Relaxed crystal structures

AlZr2Te2 (I4/mmm), relaxed in r2SCAN+rVV10:
{"group": "I4/mmm", "cell": {"a": 3.763, "c": 16.764}, "sites": [["Al", "2a", 0, 0, 0], ["Zr", "4e", 0, 0, 0.4114], ["Te", "4e", 0, 0, 0.169]]}

ScZr2Te2 (I4/mmm), relaxed in r2SCAN+rVV10:
{"group": "I4/mmm", "cell": {"a": 3.78, "c": 17.96}, "sites": [["Sc", "2a", 0, 0, 0], ["Zr", "4e", 0, 0, 0.4019], ["Te", "4e", 0, 0, 0.1664]]}

Zr2TiTe2 (I4/mmm), relaxed in r2SCAN+rVV10:
{"group": "I4/mmm", "cell": {"a": 3.723, "c": 17.81}, "sites": [["Ti", "2a", 0, 0, 0], ["Zr", "4e", 0, 0, 0.4085], ["Te", "4e", 0, 0, 0.1643]]}

Zr2NbTe2 (I4/mmm), relaxed in r2SCAN+rVV10:
{"group": "I4/mmm", "cell": {"a": 3.692, "c": 17.963}, "sites": [["Nb", "2a", 0, 0, 0], ["Zr", "4e", 0, 0, 0.4093], ["Te", "4e", 0, 0, 0.1655]]}

BeZrTe (P-3m1), relaxed in r2SCAN+rVV10:
{"group": "P-3m1", "cell": {"a": 3.77, "c": 10.229}, "sites": [["Zr", "2c", 0, 0, 0.1736], ["Be", "2d", "1/3", "2/3", -0.0048], ["Te", "2d", "1/3", "2/3", 0.3548]]}

BeZrTe (Cmcm), relaxed in r2SCAN+rVV10:
{"group": "Cmcm", "cell": {"a": 3.717, "b": 17.668, "c": 3.736}, "sites": [["Be", "4c", 0, 0.0278, 0.25], ["Zr", "4c", 0, 0.4206, 0.25], ["Te", "4c", 0, 0.1632, 0.25]]}

Be2HfZrTe2 (Amm2), relaxed in r2SCAN+rVV10:
{"group": "Amm2", "cell": {"a": 3.706, "b": 3.696, "c": 17.721}, "sites": [["Be", "2a", 0, 0, 0.0278], ["Be", "2b", 0.5, 0, 0.9719], ["Zr", "2a", 0, 0, 0.4213], ["Hf", "2b", 0.5, 0, 0.5762], ["Te", "2a", 0, 0, 0.1622], ["Te", "2b", 0.5, 0, 0.8368]]}

BeAlZr2Te2 (Amm2), relaxed in r2SCAN+rVV10:
{"group": "Amm2", "cell": {"a": 3.87, "b": 3.757, "c": 18.219}, "sites": [["Be", "2a", 0, 0, 0.0324], ["Al", "2b", 0.5, 0, 0.9736], ["Zr", "2a", 0, 0, 0.4186], ["Zr", "2b", 0.5, 0, 0.5845], ["Te", "2a", 0, 0, 0.1641], ["Te", "2b", 0.5, 0, 0.8311]]}

Be2ZrTiTe2 (Amm2), relaxed in r2SCAN+rVV10:
{"group": "Amm2", "cell": {"a": 3.658, "b": 3.619, "c": 17.71}, "sites": [["Be", "2a", 0, 0, 0.028], ["Be", "2b", 0.5, 0, 0.9721], ["Zr", "2a", 0, 0, 0.4207], ["Ti", "2b", 0.5, 0, 0.5731], ["Te", "2a", 0, 0, 0.1585], ["Te", "2b", 0.5, 0, 0.8354]]}

Be2HfZrTe2 (P21/m), relaxed in r2SCAN+rVV10:
{"group": "P2_1/m", "cell": {"a": 7.392, "b": 3.707, "c": 9.049, "beta": 101.83}, "sites": [["Be", "2e", 0.0156, 0.25, 0.0559], ["Be", "2e", 0.5124, 0.25, 0.0558], ["Zr", "2e", 0.2105, 0.25, 0.8426], ["Hf", "2e", 0.7117, 0.25, 0.8474], ["Te", "2e", 0.0847, 0.25, 0.3255], ["Te", "2e", 0.5784, 0.25, 0.3252]]}

Be2HfZrTe2 (P-3m1), relaxed in r2SCAN+rVV10:
{"group": "P-3m1", "cell": {"a": 4.177, "c": 7.205}, "sites": [["Zr", "1a", 0, 0, 0], ["Hf", "1b", 0, 0, 0.5], ["Be", "2d", "1/3", "2/3", 0.2594], ["Te", "2d", "1/3", "2/3", 0.749]]}
